Relaxed surfaces of AgNaGa2O4 (P21)

Miller indices refer to the conventional cell with roughly a = 7.2 Å, b = 5.4 Å, c = 5.6 Å, beta = 90.0°. A slab's termination, or an adsorbate's site, needn't be the most stable one. Unless it was free, the lattice is the bulk crystal's, which may come from another functional.

A (101) slab (12 Ag, 24 Ga, 12 Na and 48 O atoms), relaxed in r2SCAN with the first 34 atoms held:
96
Lattice="9.1254 0 0 0 10.6897 0 0 0 27.9654" pbc="T T F"
Na 0.163 0.027 11.792
Na 0.163 5.372 11.792
O 0.161 3.065 12.171
O 0.161 8.41 12.171
Ga 7.491 2.658 12.332
Ga 7.491 8.003 12.332
O 7.312 0.838 12.57
O 7.312 6.182 12.57
O 3.051 3.462 12.905
Ga 3.285 5.296 12.868
O 3.051 8.806 12.905
Ga 3.285 10.641 12.868
O 1.714 0.789 13.344
O 1.714 6.134 13.344
Ga 1.481 2.624 13.381
Ga 1.481 7.969 13.381
O 6.579 3.51 13.678
O 6.579 8.855 13.678
Ga 6.4 5.331 13.917
Ga 6.4 10.676 13.917
O 4.604 0.393 14.078
O 4.604 5.738 14.078
Na 4.602 2.7 14.457
Na 4.602 8.044 14.457
Ag 0.283 0.096 15.077
O 1.05 3.137 15.103
Ag 0.283 5.44 15.077
O 1.05 8.482 15.103
O 7.188 0.465 15.528
O 7.188 5.81 15.528
Ag 7.955 2.768 15.554
Ag 7.955 8.113 15.554
Na 3.636 0.027 16.174
Na 3.636 5.372 16.174
Na 5.654 5.456 7.331
O 5.714 8.213 7.757
O 5.691 3.251 7.915
O 3.662 0.824 8.133
O 3.661 6.168 8.14
Ga 4.16 2.484 8.411
Ga 4.113 7.883 8.413
O 8.71 3.397 8.459
O 8.687 8.772 8.472
O 7.345 6.107 8.724
O 7.276 0.809 8.848
Ga 8.818 5.127 8.792
Ga 8.739 10.512 8.783
Ga 7.103 2.633 8.921
Ga 7.108 7.953 8.893
O 2.943 3.486 9.269
O 2.914 8.85 9.276
Ga 2.888 5.29 9.537
Ga 2.862 10.667 9.515
O 1.047 0.382 9.699
O 1.082 5.739 9.72
Na 1.065 2.622 10.08
Na 1.038 7.999 10.076
Ag 5.936 0.052 10.716
O 6.716 3.123 10.68
O 6.705 8.403 10.656
Ag 5.964 5.398 10.774
O 3.677 0.458 11.106
O 3.702 5.808 11.108
Ag 4.511 2.724 11.278
Ag 4.513 8.099 11.287
O 3.627 3.025 16.531
O 3.616 8.439 16.545
Ga 1.826 2.641 16.745
Ga 1.82 8.023 16.757
O 1.578 0.822 16.941
O 1.649 6.194 16.898
Ga 6.751 10.627 17.224
O 6.503 3.472 17.273
Ga 6.748 5.321 17.297
O 6.55 8.795 17.281
O 5.174 0.743 17.66
O 5.176 6.167 17.659
Ga 4.958 2.579 17.75
Ga 4.953 7.981 17.759
O 0.892 3.506 18.027
O 0.792 8.882 17.993
Ga 0.618 0.006 18.314
Ga 0.794 5.328 18.303
O 8.133 5.746 18.405
O 7.957 0.469 18.495
Na 8.072 2.791 18.854
Na 8.071 7.938 18.857
O 4.65 8.553 19.518
O 4.647 2.778 19.573
Na 5.621 0.185 19.84
Ag 3.263 4.332 19.812
Ag 2.919 9.693 19.807
Ag 2.883 1.677 19.852
O 1.665 5.664 19.906
Ag 3.182 7.045 19.85
O 1.324 0.337 19.992

A (201) slab (8 Ag, 16 Ga, 8 Na and 32 O atoms), relaxed in r2SCAN:
64
Lattice="5.3448 0 0 0 13.3384 0 0 0 25.5238" pbc="T T F"
Ag 2.265 1.936 7.411
O 1.863 3.945 7.357
O 1.987 13.194 7.457
Na 0.086 6.274 7.573
Ag 5.088 2.945 7.864
O 2.132 9.703 7.928
O 2.228 6.665 8.164
Ga 0.416 9.824 8.294
Ga 0.488 13.141 8.336
O 4.727 8.383 8.457
Ga 2.534 4.93 8.727
Ga 2.887 8.226 8.741
O 5.18 11.455 8.759
Na 2.963 11.704 8.811
O 4.365 4.837 9.036
O 4.678 0.957 9.061
O 1.693 4.534 10.339
O 2.433 8.432 10.536
Ga 5.221 4.515 10.635
Ga 5.197 1.264 10.835
Ag 0.099 7.781 10.769
O 1.637 0.835 10.856
O 2.34 11.331 11.12
Na 0.027 11.443 11.088
O 4.801 2.925 11.485
Ag 2.45 6.379 11.581
Na 2.458 2.875 11.681
O 4.753 5.862 11.835
Ga 2.81 9.7 11.823
O 4.371 0.001 11.881
Ga 2.567 12.998 11.899
O 4.634 9.613 12.125
O 1.962 9.265 13.398
O 1.698 5.538 13.643
Ga 5.24 5.88 13.625
Ga 0.138 9.177 13.7
O 2.081 13.016 13.689
Na 5.13 2.664 13.843
Ag 5.122 12.498 13.943
O 2.129 2.614 14.039
Na 2.699 7.435 14.435
O 5.012 7.547 14.403
Ga 2.525 4.275 14.689
O 4.309 4.705 14.668
Ag 2.771 11.097 14.755
Ga 2.549 1.024 14.889
O 5.106 10.446 14.988
O 4.365 1.005 15.185
O 1.693 0.702 16.487
O 2.005 4.583 16.463
Na 0.291 7.173 16.713
Ga 5.207 0.609 16.797
O 2.507 7.423 16.765
Ga 0.215 10.651 16.783
O 2.054 10.495 17.067
Ga 3.16 5.737 17.188
Ga 3.088 9.053 17.23
O 4.9 12.213 17.36
O 4.805 9.175 17.596
Ag 2.415 2.594 17.66
Na 2.758 12.603 17.951
Ag 4.937 3.603 18.113
O 4.66 5.684 18.067
O 4.535 1.595 18.167

A (101) slab (6 Ag, 12 Ga, 6 Na and 24 O atoms), relaxed in r2SCAN with the first 16 atoms held:
48
Lattice="5.3448 0 0 0 9.1254 0 0 0 27.3454" pbc="T T F"
Ag 5.249 0.283 11.792
O 2.208 1.05 11.818
O 4.88 7.188 12.243
Ag 2.577 7.955 12.268
Na 5.318 3.636 12.888
O 2.28 3.634 13.267
Ga 2.686 1.838 13.429
O 4.507 1.659 13.667
O 1.883 6.524 14.001
Ga 0.049 6.757 13.964
O 4.556 5.187 14.441
Ga 2.721 4.953 14.478
O 1.835 0.926 14.775
Ga 0.014 0.747 15.013
O 4.952 8.077 15.175
Na 2.645 8.075 15.554
O 2.346 6.681 7.431
Ag 0.98 5.179 7.542
Ag 3.646 5.1 7.583
O 5.023 3.62 7.831
Na 5.302 0.194 8.427
O 2.161 0.134 8.956
Ga 2.67 7.518 9.07
O 4.493 7.377 9.324
Ga 0.051 3.251 9.618
O 1.865 3.069 9.714
Ga 2.685 1.488 10.047
O 4.529 1.688 10.068
O 1.829 6.595 10.443
Ga 0.004 6.403 10.598
O 4.936 4.609 10.816
Na 2.65 4.611 11.094
Ag 5.313 3.757 16.078
O 2.224 4.569 16.254
Ag 2.643 2.269 16.569
O 4.931 1.51 16.698
Na 5.329 7.262 17.275
O 2.211 7.223 17.656
Ga 2.68 5.418 17.823
O 4.46 5.466 18.204
Ga 0.019 1.148 18.467
Ga 2.815 8.607 18.604
O 1.839 0.96 18.785
Ga 0.123 4.115 18.764
O 4.549 8.703 18.943
O 1.815 4.537 19.179
O 4.861 2.592 19.504
Na 2.676 2.657 20.021

A (203) slab (14 Ag, 28 Ga, 14 Na and 56 O atoms), relaxed in r2SCAN with the first 48 atoms held:
112
Lattice="5.3448 0 0 0 24.3018 0 0 0 28.152" pbc="T T F"
O 4.952 2.776 12.143
O 1.835 4.791 12.106
Ga 0.014 4.572 12.308
Ag 5.249 22.648 12.346
O 1.883 10.436 12.354
Ga 0.049 10.673 12.359
Na 5.318 16.772 12.384
O 4.88 20.382 12.389
Na 2.645 2.707 12.515
Ga 2.721 8.806 12.539
O 4.556 9.042 12.545
O 2.208 23.398 12.51
Ga 2.686 14.906 12.591
Ag 2.577 21.132 12.553
O 4.507 14.688 12.793
O 2.28 16.702 12.756
O 4.952 11.752 13.788
O 1.835 13.767 13.751
Na 5.318 1.446 14.029
O 4.88 5.056 14.034
Ag 5.249 7.322 13.992
Ga 0.014 13.548 13.953
O 1.883 19.412 13.999
Ga 0.049 19.649 14.005
Ag 2.577 5.806 14.198
O 2.208 8.072 14.155
Na 2.645 11.682 14.16
Ga 2.721 17.782 14.185
O 4.556 18.018 14.19
Ga 2.686 23.882 14.237
O 2.28 1.376 14.402
O 4.507 23.664 14.439
O 4.952 20.728 15.433
O 1.835 22.743 15.396
O 1.883 4.086 15.645
Ag 5.249 16.298 15.637
Ga 0.014 22.524 15.598
Ga 0.049 4.323 15.65
Na 5.318 10.422 15.675
O 4.88 14.032 15.68
Ga 2.721 2.456 15.83
O 4.556 2.692 15.836
Ag 2.577 14.782 15.843
O 2.208 17.048 15.801
Na 2.645 20.658 15.806
Ga 2.686 8.556 15.882
O 2.28 10.352 16.047
O 4.507 8.338 16.084
O 5.076 17.7 7.408
Ag 3.683 19.212 7.419
Ag 1.014 19.319 7.369
O 2.385 20.815 7.532
O 5.078 2.356 9.033
Ag 1.042 3.95 9.043
Na 5.311 23.202 9.002
Ag 3.708 3.867 9.057
O 1.973 16.823 9.141
Ga 0.139 17.035 9.057
O 2.413 5.468 9.202
Ga 2.679 21.33 9.296
O 4.674 15.385 9.417
O 2.169 23.058 9.518
Ga 2.908 15.424 9.63
O 4.495 21.137 9.566
Ag 5.235 13.393 10.322
O 4.991 18.116 10.499
O 1.832 20.18 10.489
Na 5.333 7.861 10.633
Ga 0.015 19.946 10.62
Ga 0.08 1.664 10.719
O 4.926 11.361 10.75
O 1.889 1.478 10.836
O 4.548 0.05 10.903
Ag 2.739 12.009 10.86
O 2.197 14.353 10.882
Na 2.685 18.2 10.869
Ga 2.703 24.165 10.856
Ga 2.7 5.964 10.964
O 2.161 7.691 11.23
O 4.504 5.859 11.337
Ga 0.195 7.054 16.71
O 4.962 5.419 17.111
O 1.868 7.484 17.117
Ag 5.329 1.029 17.215
Ga 2.808 11.598 17.21
Ga 5.336 13.298 17.33
Na 5.315 19.508 17.345
O 4.959 23.005 17.384
Ag 2.657 23.754 17.392
O 2.268 1.685 17.467
Na 2.661 5.336 17.488
O 4.553 11.647 17.512
Ga 2.648 17.594 17.522
O 1.82 13.03 17.596
O 2.202 19.412 17.697
O 4.421 17.58 17.957
Ga 0.083 16.135 18.247
O 4.839 14.483 18.664
O 1.786 16.481 18.698
Ga 2.815 20.608 18.871
Ga 0.032 22.312 19.049
Ga 2.645 2.466 19.166
Na 5.332 4.342 19.218
Na 2.639 14.461 19.175
O 4.55 20.682 19.21
O 2.221 4.17 19.268
O 1.85 22.037 19.307
O 4.489 2.258 19.437
Ga 0.149 0.907 19.951
O 1.871 1.173 20.29
O 4.898 23.549 20.326
Na 2.709 23.507 20.811

A (001) slab (4 Ag, 8 Ga, 4 Na and 16 O atoms), relaxed in r2SCAN with the first 16 atoms held:
32
Lattice="5.3448 0 0 0 7.1521 0 0 0 24.6343" pbc="T T F"
O 4.88 5.931 10.139
Ga 2.721 2.796 10.537
Ag 2.577 6.522 10.629
O 4.556 3.003 10.65
Ag 5.249 0.811 11.143
O 1.883 4.329 11.122
Ga 0.049 4.536 11.236
O 2.208 1.401 11.634
O 4.952 4.838 13.001
Na 2.645 4.604 13.299
Ga 2.686 1.037 13.389
O 4.507 0.749 13.468
O 1.835 6.643 13.895
Ga 0.014 6.356 13.974
Na 5.318 2.788 14.064
O 2.28 2.555 14.362
Na 2.639 4.425 7.411
O 4.897 4.588 7.437
O 4.53 0.591 7.913
O 1.802 6.421 8.189
Ga 2.805 0.725 8.293
Ga 5.295 6.079 8.28
Na 5.304 2.672 8.4
O 2.266 2.382 8.773
O 4.836 5.996 15.749
Ga 2.734 2.743 16.166
O 4.588 3.016 16.266
Ga 0.197 4.503 16.426
O 1.954 4.391 16.624
Ag 2.567 6.578 16.606
Ag 0.096 0.862 16.843
O 2.261 1.413 17.261

A (201) slab (6 Ag, 12 Ga, 6 Na and 24 O atoms), relaxed in r2SCAN with the first 16 atoms held:
48
Lattice="5.3448 0 0 0 13.3384 0 0 0 22.5261" pbc="T T F"
O 1.835 4.555 10.408
O 2.208 8.42 10.571
Ga 0.049 1.177 10.724
Ga 0.014 4.465 10.691
Na 5.318 11.214 10.734
O 1.883 0.969 10.836
Ag 5.249 7.688 10.799
O 2.28 11.337 11.092
O 4.952 2.821 11.434
Ag 2.577 6.471 11.727
O 4.556 13.189 11.69
Na 2.645 2.944 11.792
Ga 2.686 9.694 11.835
Ga 2.721 12.981 11.802
O 4.88 5.738 11.955
O 4.507 9.603 12.118
O 2.022 13.116 7.301
Ag 2.401 1.856 7.413
O 2.05 3.88 7.417
Na 0.104 6.294 7.642
Ag 5.254 2.986 7.884
O 2.079 9.633 7.895
Ga 0.343 9.769 8.122
Ga 0.459 13.091 8.064
O 2.26 6.612 8.194
O 5.092 11.425 8.445
O 4.655 8.375 8.514
Ga 2.654 4.903 8.782
Ga 2.805 8.198 8.808
Na 2.901 11.672 8.758
O 4.823 0.954 8.936
O 4.487 4.857 9.112
O 1.815 9.301 13.414
O 2.15 13.205 13.59
Ga 0.133 5.96 13.718
Ga 5.326 9.255 13.744
Na 0.228 2.486 13.768
O 1.982 5.784 14.012
O 2.419 2.734 14.081
O 4.932 7.547 14.332
Ga 3.015 4.389 14.404
Ga 3.132 1.067 14.462
O 4.752 4.525 14.631
Ag 2.581 11.172 14.642
Na 2.776 7.865 14.884
O 4.723 10.279 15.109
Ag 5.073 12.302 15.113
O 4.694 1.042 15.225

A (201) slab (6 Ag, 12 Ga, 6 Na and 24 O atoms), relaxed in r2SCAN with the first 25 atoms held:
48
Lattice="5.3448 0 0 0 13.3384 0 0 0 22.5261" pbc="T T F"
O 2.022 13.116 6.051
Ag 2.401 1.856 6.163
O 2.05 3.88 6.167
Na 0.104 6.294 6.392
Ag 5.254 2.986 6.634
O 2.079 9.633 6.645
Ga 0.459 13.091 6.814
O 2.26 6.612 6.944
Ga 0.343 9.769 6.872
O 5.092 11.425 7.195
O 4.655 8.375 7.264
Ga 2.654 4.903 7.532
Na 2.901 11.672 7.508
Ga 2.805 8.198 7.558
O 4.823 0.954 7.686
O 4.487 4.857 7.862
O 1.835 4.555 9.158
O 2.208 8.42 9.321
Ga 0.014 4.465 9.441
Ga 0.049 1.177 9.474
Ag 5.249 7.688 9.549
Na 5.318 11.214 9.484
O 1.883 0.969 9.586
O 2.28 11.337 9.842
O 4.952 2.821 10.184
Na 2.717 2.847 10.207
Ag 2.676 6.431 10.371
O 4.524 13.206 10.41
Ga 2.708 12.987 10.526
Ga 2.704 9.702 10.585
O 4.97 5.729 10.734
O 4.534 9.555 10.779
O 1.84 9.323 12.158
O 2.163 13.234 12.312
Ga 0.002 9.263 12.44
Na 0.322 2.545 12.476
Ga 0.231 5.98 12.487
O 2.526 2.772 12.594
O 2.078 5.828 12.72
Ga 3.121 4.411 12.984
Ga 3.206 1.123 13.075
O 4.991 7.566 13.068
O 4.832 4.542 13.371
Ag 2.573 11.221 13.372
Na 2.836 7.888 13.622
O 4.704 10.31 13.766
Ag 5.1 12.329 13.771
O 4.749 1.075 13.874

A (201) slab (6 Ag, 12 Ga, 6 Na and 24 O atoms), relaxed in HSE06+D4 with the first 25 atoms held:
48
Lattice="5.3448 0 0 0 13.3384 0 0 0 22.5261" pbc="T T F"
O 2.022 13.116 6.051
Ag 2.401 1.856 6.163
O 2.05 3.88 6.167
Na 0.104 6.294 6.392
Ag 5.254 2.986 6.634
O 2.079 9.633 6.645
Ga 0.459 13.091 6.814
O 2.26 6.612 6.944
Ga 0.343 9.769 6.872
O 5.092 11.425 7.195
O 4.655 8.375 7.264
Ga 2.654 4.903 7.532
Na 2.901 11.672 7.508
Ga 2.805 8.198 7.558
O 4.823 0.954 7.686
O 4.487 4.857 7.862
O 1.835 4.555 9.158
O 2.208 8.42 9.321
Ga 0.014 4.465 9.441
Ga 0.049 1.177 9.474
Ag 5.249 7.688 9.549
Na 5.318 11.214 9.484
O 1.883 0.969 9.586
O 2.28 11.337 9.842
O 4.952 2.821 10.184
Na 2.726 2.841 10.158
Ag 2.658 6.424 10.353
O 4.524 13.198 10.384
Ga 2.712 12.983 10.512
Ga 2.711 9.704 10.568
O 4.955 5.736 10.713
O 4.536 9.563 10.752
O 1.845 9.32 12.131
O 2.209 13.213 12.303
Ga 0.011 9.29 12.41
Na 0.314 2.619 12.466
O 2.509 2.794 12.534
Ga 0.202 6.01 12.461
O 2.043 5.84 12.691
Ga 3.091 4.429 12.937
Ga 3.205 1.158 13.016
O 4.966 7.598 13.026
O 4.79 4.585 13.345
Ag 2.632 11.18 13.371
Na 2.818 7.871 13.578
O 4.767 10.381 13.714
Ag 5.152 12.404 13.719
O 4.744 1.141 13.813
